Crystal record: Cu2ZnIn2SeS4 (Cm)

Cu2ZnIn2SeS4 was modelled from Cu2CdIn2Se5 (Cm; itself a constructed crystal) by replacing Cd by Zn, then replacing 80% of the Se by S in an ordered pattern.

Our DFT code relaxed the cell in r2SCAN, with our DFT code's soft PAW datasets, plane waves to 500 eV, Gaussian smearing of 0.02 eV. That geometry also served for the hybrid HSE06 (our DFT code). A copy was also relaxed with PBEsol (our DFT code).

Computing times, on virtual CPUs of a shared AMD EPYC server
Method | k-points | One run
r2SCAN (our DFT code) | 6×5×6 | 3.6 min on 1 CPU
r2SCAN (GPAW) | 6×5×6 | not given
PBEsol (our DFT code) | 6×5×6 | 2.1 min on 1 CPU
r2SCAN+D4 (our DFT code) | 6×5×6 | 2 min on 1 CPU
HSE06 (our DFT code) | 4×3×4 | 95 s on 2 CPUs
r2SCAN0 (our DFT code) | 4×3×4 | 2.3 min on 2 CPUs
One run is the wall time to compute the 10-atom cell from scratch, at fixed geometry with those k-points, plus any analysis of its bands, orbitals and charges, which differs between methods.

The formation energy's elemental references include the S8 molecule.

Band gap (eV): r2SCAN gives 0.14, HSE06 gives 0.87, PBEsol gives 0.00
Formation energy (eV/atom): r2SCAN gives −0.687, PBEsol gives −0.540
Volume per atom (Å³): r2SCAN gives 21.53, PBEsol gives 21.09
Bulk modulus (GPa): PBEsol gives 73

The r2SCAN gap is so narrow that the bands may be crossed or inverted. r2SCAN0 typically makes a semiconductor's gap 0.7 eV too wide. The hybrid r2SCAN0 in our DFT code disagrees on the band gap, giving 1.75 eV.

At 0 K, PBEsol finds no imaginary vibration at the zone centre. Its r2SCAN energy of mixing from Cu2ZnIn2Se5 and Cu2ZnIn2S5 in the Cm structure is +6 meV/atom.

data_Cu2ZnIn2SeS4
_symmetry_space_group_name_H-M 'Cm'
_symmetry_Int_Tables_number 8
_cell_length_a 20.447
_cell_length_b 3.944
_cell_length_c 5.545
_cell_angle_alpha 90
_cell_angle_beta 105.67
_cell_angle_gamma 90
loop_
_atom_site_label
_atom_site_fract_x
_atom_site_fract_y
_atom_site_fract_z
Cu1 0.9958 0 0.036
Cu2 0.1952 0 0.1953
S1 0.0984 0 0.3316
S2 0.2937 0 0.5293
Se1 0.4908 0 0.7793
S3 0.6966 0 0.9793
S4 0.8996 0 0.1747
Zn1 0.3974 0 0.407
In1 0.5944 0 0.6032
In2 0.7972 0 0.8131